Relaxed structures: R-3c FeBO3(0001) on Fm-3m Na2Se(111)

2 cells of FeBO3(0001) on 2 of Na2Se(111), with [11-20] along [10-1]; the film is strained by +3.2% and +3.2% in the plane and −1.7% along its normal. The learned potential PET-MAD placed the film on the substrate, for up to three pairs of terminations. DFT then relaxed up to 6 Å on each side of the interface, with the rest of the substrate held and the rest of the film rigid, and the same atoms of each slab alone.

The interface (16 B, 16 Fe, 20 Na, 48 O and 10 Se atoms), relaxed in r2SCAN+rVV10:
110
Lattice="4.7628 0 0 0 8.2494 0 0 0 51.2" pbc="T T F"
Na 2.386 1.377 6.619
Na 0.004 5.501 6.619
Se 0.006 2.751 7.491
Se 2.388 6.876 7.491
Na 0.01 0.006 8.513
Na 2.391 4.131 8.513
Na 4.758 2.747 10.439
Na 2.376 6.872 10.439
Se 0 0 11.414
Se 2.381 4.125 11.414
Na 2.381 1.375 12.386
Na 0 5.5 12.386
Na 0 0 14.33
Na 2.381 4.125 14.33
Se 2.381 1.375 15.303
Se 0 5.5 15.303
Na 0 2.75 16.275
Na 2.381 6.875 16.275
Na 2.381 1.375 18.219
Na 0 5.5 18.219
Se 0 2.75 19.191
Se 2.381 6.875 19.191
Na 4.757 0.017 20.096
Na 2.381 4.09 20.271
Na 2.348 6.831 22.119
Na 4.743 2.753 22.277
Se 4.703 8.222 22.906
Se 2.375 4.112 23.312
Na 0.012 5.638 24.319
Na 2.164 1.111 24.535
O 0.644 7.054 26.048
O 3.181 7.852 26.041
B 4.527 8.11 26.024
O 0.188 1.202 26.066
Fe 2.107 6.857 27.225
Fe 4.628 2.35 27.476
O 3.916 4.062 28.087
O 1.243 5.255 28.187
B 4.614 5.267 28.206
O 1.619 2.389 28.314
O 1.45 0.004 28.444
B 2.21 1.149 28.438
O 3.905 6.443 28.357
O 3.583 1.063 28.475
Fe 2.213 3.955 29.494
Fe 4.554 7.925 29.596
O 0.491 3.732 30.64
O 0.516 1.317 30.707
O 3.187 2.517 30.69
B 4.574 2.517 30.7
O 2.899 5.421 30.691
O 0.813 6.601 30.7
B 2.199 6.614 30.715
O 2.884 7.816 30.726
Fe 2.196 1.13 31.866
Fe 4.578 5.255 31.866
O 3.865 0.963 33.05
O 1.503 2.675 33.039
B 2.194 3.883 33.045
O 3.593 3.876 33.047
O 1.484 5.088 33.05
O 3.884 6.799 33.039
O 1.211 8 33.047
B 4.575 8.008 33.045
Fe 4.579 2.505 34.219
Fe 2.197 6.63 34.219
O 0.794 1.143 35.401
B 2.196 1.127 35.398
O 2.894 2.334 35.398
O 0.522 4.042 35.403
O 3.175 5.268 35.401
B 4.578 5.252 35.398
O 0.513 6.459 35.398
O 2.903 8.166 35.403
Fe 2.196 3.88 36.577
Fe 4.578 8.005 36.577
O 3.884 1.3 37.75
O 1.503 5.424 37.75
O 1.211 2.501 37.757
B 4.575 2.508 37.755
O 3.865 3.713 37.76
B 2.194 6.633 37.755
O 3.593 6.626 37.757
O 1.484 7.838 37.76
Fe 2.197 1.13 38.929
Fe 4.579 5.255 38.929
O 2.902 5.064 40.045
O 0.508 6.833 40.034
O 0.508 0.989 40.091
O 2.891 2.637 40.137
O 0.813 3.838 40.067
B 2.208 3.859 40.052
O 3.185 8.043 40.057
B 4.574 8.032 40.053
Fe 2.159 6.74 41.163
Fe 4.594 2.439 41.265
O 1.178 5.311 42.17
O 3.8 6.389 42.236
B 4.57 5.25 42.265
O 1.545 8.24 42.302
O 3.979 3.991 42.394
B 2.256 1.133 42.522
O 3.662 1.142 42.582
O 1.556 2.377 42.618
Fe 2.233 4.075 43.192
Fe 4.334 7.718 43.578
O 0.691 6.677 44.524
O 2.506 5.151 44.586
B 2.034 6.488 44.59
O 2.863 7.569 44.636

The strained slab of R-3c FeBO3(0001) alone (16 B, 16 Fe and 48 O atoms), relaxed in r2SCAN+rVV10:
80
Lattice="4.7628 0 0 0 8.2494 0 0 0 32" pbc="T T F"
O 0.047 1.219 6.735
O 0.527 7.084 6.7
O 3.077 7.861 6.717
B 4.408 8.12 6.69
Fe 1.99 6.867 7.788
Fe 4.562 2.337 8.116
O 3.851 4.051 8.756
O 1.192 5.228 8.826
B 4.562 5.258 8.855
O 1.554 2.38 8.956
O 3.867 6.431 9.019
B 2.151 1.138 9.074
O 3.525 1.068 9.135
O 1.394 8.246 9.094
Fe 2.17 3.962 10.096
Fe 4.507 7.904 10.2
O 0.483 1.323 11.339
O 3.16 2.537 11.304
B 4.548 2.52 11.319
O 0.475 3.734 11.253
O 2.859 5.411 11.308
O 0.778 6.594 11.328
B 2.162 6.611 11.338
O 2.849 7.809 11.356
Fe 2.167 1.13 12.469
Fe 4.548 5.255 12.469
O 1.473 2.675 13.643
B 2.164 3.883 13.648
O 3.563 3.876 13.65
O 3.854 6.799 13.643
O 1.182 8 13.65
B 4.546 8.008 13.648
O 3.836 0.963 13.653
O 1.454 5.088 13.653
Fe 4.549 2.505 14.822
Fe 2.168 6.63 14.822
O 0.764 1.143 16.005
B 2.167 1.127 16.001
O 2.865 2.334 16.001
O 0.492 4.042 16.006
O 3.146 5.268 16.005
B 4.548 5.252 16.001
O 0.484 6.459 16.001
O 2.874 8.166 16.006
Fe 2.167 3.88 17.18
Fe 4.548 8.005 17.18
O 3.854 1.3 18.353
O 1.182 2.501 18.36
B 4.546 2.508 18.358
O 3.836 3.713 18.363
O 1.473 5.424 18.353
B 2.164 6.633 18.358
O 3.563 6.626 18.36
O 1.454 7.838 18.363
Fe 2.168 1.13 19.532
Fe 4.549 5.255 19.532
O 2.873 5.064 20.648
O 0.478 6.833 20.637
O 0.478 0.989 20.694
O 2.862 2.637 20.74
O 0.783 3.838 20.67
B 2.178 3.859 20.655
O 3.156 8.043 20.66
B 4.545 8.032 20.656
Fe 2.13 6.74 21.766
Fe 4.565 2.439 21.868
O 1.148 5.311 22.773
O 3.771 6.389 22.839
B 4.54 5.25 22.868
O 1.515 8.24 22.905
O 3.949 3.991 22.997
B 2.226 1.133 23.125
O 3.633 1.142 23.186
O 1.526 2.377 23.221
Fe 2.204 4.075 23.795
Fe 4.305 7.718 24.181
O 0.662 6.677 25.127
O 2.477 5.151 25.189
B 2.005 6.488 25.194
O 2.834 7.569 25.239
